Relaxed surfaces of CuNi3O4 (Cmmm)

Miller indices refer to the conventional cell with roughly a = 5.9 Å, b = 8.9 Å, c = 2.9 Å. A slab's termination, or an adsorbate's site, needn't be the most stable one. Unless it was free, the lattice is the bulk crystal's, which may come from another functional.

A (201) slab with H added as an adsorbate (4 Cu, 1 H, 12 Ni and 16 O atoms, net moment 0.4 μB), relaxed in r2SCAN+U with the first 8 atoms held:
33
Lattice="6.0145 0 0 0.398 6.0044 0 0 0 20.4217" pbc="T T F"
O 4.519 1.587 5.838
Cu 3.19 3.013 5.846
Ni 2.998 0.024 5.907
Ni 5.992 0.014 5.904
O 1.464 1.399 5.869
Ni 6.181 3.004 5.908
O 1.855 4.445 5.93
O 4.914 4.625 5.866
O 3.12 0.126 7.95
Ni 1.582 1.504 7.927
Ni 4.59 1.519 7.92
Cu 1.797 4.504 7.936
Ni 4.806 4.523 7.928
O 0.431 5.967 7.883
O 6.075 2.899 7.95
O 3.156 3.055 8.036
Ni 3.01 0.021 10.032
Cu 5.99 0.026 9.982
O 4.645 1.459 10.001
Ni 3.215 3 10.031
Ni 6.182 2.994 10.029
O 1.734 4.567 9.998
O 1.611 1.53 10.054
O 4.778 4.498 10.071
Ni 1.693 1.588 12.06
O 3.224 3.009 12.071
O 0.331 3.109 12.099
Ni 1.788 4.493 12.053
Ni 4.73 4.45 12.095
O 3.218 5.899 12.104
Cu 4.563 1.547 12.245
O 6.216 5.969 12.609
H 6.299 5.947 13.572

A (201) slab with H added as an adsorbate (4 Cu, 1 H, 12 Ni and 16 O atoms, net moment 1 μB), relaxed in r2SCAN+U with the first 8 atoms held:
33
Lattice="6.0145 0 0 0.398 6.0044 0 0 0 20.4217" pbc="T T F"
O 4.519 1.587 5.838
Cu 3.19 3.013 5.846
Ni 2.998 0.024 5.907
Ni 5.992 0.014 5.904
O 1.464 1.399 5.869
Ni 6.181 3.004 5.908
O 1.855 4.445 5.93
O 4.914 4.625 5.866
O 3.127 0.128 7.935
Ni 1.602 1.517 7.928
Ni 4.595 1.519 7.917
O 6.08 2.895 7.935
O 3.172 3.041 7.947
Cu 1.807 4.501 7.911
Ni 4.796 4.508 7.927
O 0.422 5.981 7.968
O 1.768 4.547 9.886
Ni 3.008 0.007 10.011
Cu 6.004 0.011 9.964
O 4.64 1.479 9.985
O 1.773 1.665 10.038
Ni 0.201 3.008 10.008
Ni 3.22 3.002 9.951
O 4.648 4.357 10.043
Ni 1.539 1.435 12.01
Ni 4.879 4.579 12.028
O 0.401 5.998 11.956
O 0.397 3.166 12.07
Ni 1.801 4.524 12.098
O 3.22 5.856 12.068
Cu 4.725 1.485 12.185
O 3.335 3.01 12.492
H 3.263 3.031 13.455

A (201) slab with H added as an adsorbate (4 Cu, 1 H, 12 Ni and 16 O atoms, net moment 0.7 μB), relaxed in r2SCAN+U with the first 8 atoms held:
33
Lattice="6.0145 0 0 0.398 6.0044 0 0 0 20.4217" pbc="T T F"
O 4.519 1.587 5.838
Cu 3.19 3.013 5.846
Ni 2.998 0.024 5.907
Ni 5.992 0.014 5.904
O 1.464 1.399 5.869
Ni 6.181 3.004 5.908
O 1.855 4.445 5.93
O 4.914 4.625 5.866
O 3.114 0.118 7.939
Ni 1.598 1.515 7.919
Ni 4.587 1.519 7.903
O 6.079 2.9 7.918
Cu 1.803 4.496 7.946
Ni 4.791 4.508 7.918
O 3.152 3.048 7.996
O 0.434 5.966 7.977
O 4.662 1.487 9.937
Ni 6.173 2.977 9.928
Ni 3.038 0.035 9.97
Cu 6.001 0.025 10.019
O 1.7 1.638 10.024
Ni 3.215 2.991 10.046
O 4.691 4.372 10.021
O 1.681 4.489 10.022
O 5.99 0.062 12.04
Ni 1.687 1.496 12.02
Ni 4.786 4.585 12.006
O 3.294 5.919 12.004
O 3.271 2.996 12.14
Ni 1.871 4.576 12.064
Cu 4.558 1.462 12.216
O 0.417 3.195 12.388
H 6.167 3.008 13.298

A (201) slab with H added as an adsorbate (4 Cu, 1 H, 12 Ni and 16 O atoms, net moment 0.4 μB), relaxed in r2SCAN+U with the first 8 atoms held:
33
Lattice="6.0145 0 0 0.398 6.0044 0 0 0 20.4217" pbc="T T F"
O 4.519 1.587 5.838
Cu 3.19 3.013 5.846
Ni 2.998 0.024 5.907
Ni 5.992 0.014 5.904
O 1.464 1.399 5.869
Ni 6.181 3.004 5.908
O 1.855 4.445 5.93
O 4.914 4.625 5.866
O 3.118 0.119 7.948
Ni 1.602 1.517 7.927
Ni 4.589 1.522 7.906
O 6.083 2.9 7.949
Cu 1.806 4.498 7.923
Ni 4.792 4.506 7.926
O 3.15 3.057 7.989
O 0.436 5.96 7.976
Ni 3.017 0.016 10.017
Cu 5.987 0.024 9.974
O 4.635 1.476 9.976
Ni 3.217 2.992 9.966
Ni 6.193 2.991 10.014
O 1.757 4.552 9.974
O 1.753 1.65 10.06
O 4.649 4.365 10.062
O 5.984 0.026 11.991
Ni 1.518 1.438 12.034
Ni 1.778 4.534 12.017
Ni 4.876 4.563 12.043
O 0.351 3.134 12.096
O 3.26 5.882 12.1
Cu 4.637 1.444 12.198
O 3.314 2.955 12.504
H 3.239 3.002 13.465

A (201) slab with H added as an adsorbate (4 Cu, 1 H, 12 Ni and 16 O atoms, net moment 0.5 μB), relaxed in r2SCAN+U with the first 8 atoms held:
33
Lattice="6.0145 0 0 0.398 6.0044 0 0 0 20.4217" pbc="T T F"
O 4.519 1.587 5.838
Cu 3.19 3.013 5.846
Ni 2.998 0.024 5.907
Ni 5.992 0.014 5.904
O 1.464 1.399 5.869
Ni 6.181 3.004 5.908
O 1.855 4.445 5.93
O 4.914 4.625 5.866
Ni 1.603 1.519 7.924
Ni 4.584 1.522 7.902
O 6.081 2.9 7.925
Cu 1.806 4.496 7.944
Ni 4.79 4.508 7.922
O 3.112 0.118 7.951
O 3.146 3.065 8.023
O 0.443 5.95 7.979
Ni 6.177 2.979 9.926
Ni 3.027 0.031 9.985
Cu 5.993 0.027 10.026
O 4.666 1.481 9.951
O 1.693 1.644 10.046
O 1.684 4.513 10.036
Ni 3.215 3.001 10.058
O 4.705 4.382 10.051
Ni 1.681 1.503 12.035
Ni 4.785 4.577 12.037
O 3.299 5.921 12.042
O 5.989 0.087 12.062
Ni 1.868 4.575 12.078
Cu 4.561 1.471 12.19
O 3.268 2.983 12.156
O 0.391 3.208 12.436
H 0.209 3.027 13.368

A (201) slab (4 Cu, 12 Ni and 16 O atoms), relaxed in r2SCAN+U with the first 8 atoms held:
32
Lattice="6.0145 0 0 0.398 6.0044 0 0 0 20.4217" pbc="T T F"
O 4.519 1.587 5.838
Cu 3.19 3.013 5.846
Ni 2.998 0.024 5.907
Ni 5.992 0.014 5.904
O 1.464 1.399 5.869
Ni 6.181 3.004 5.908
O 1.855 4.445 5.93
O 4.914 4.625 5.866
O 3.124 0.122 7.926
Ni 1.599 1.513 7.929
Ni 4.591 1.517 7.913
O 6.079 2.89 7.928
Cu 1.806 4.498 7.933
Ni 4.795 4.505 7.927
O 3.156 3.055 7.956
O 0.438 5.957 7.967
Ni 3.011 0.009 9.997
Cu 5.997 0.016 9.995
O 4.649 1.461 9.965
O 1.728 1.624 9.996
Ni 3.214 2.996 10.013
Ni 6.203 2.998 9.995
O 4.679 4.389 9.999
O 1.75 4.56 9.962
O 5.948 0.064 11.995
Ni 1.616 1.509 12.015
Ni 1.807 4.498 12.018
Ni 4.801 4.482 12.018
Cu 4.603 1.492 12.089
O 3.28 2.93 12.091
O 0.316 3.106 12.056
O 3.295 5.901 12.06
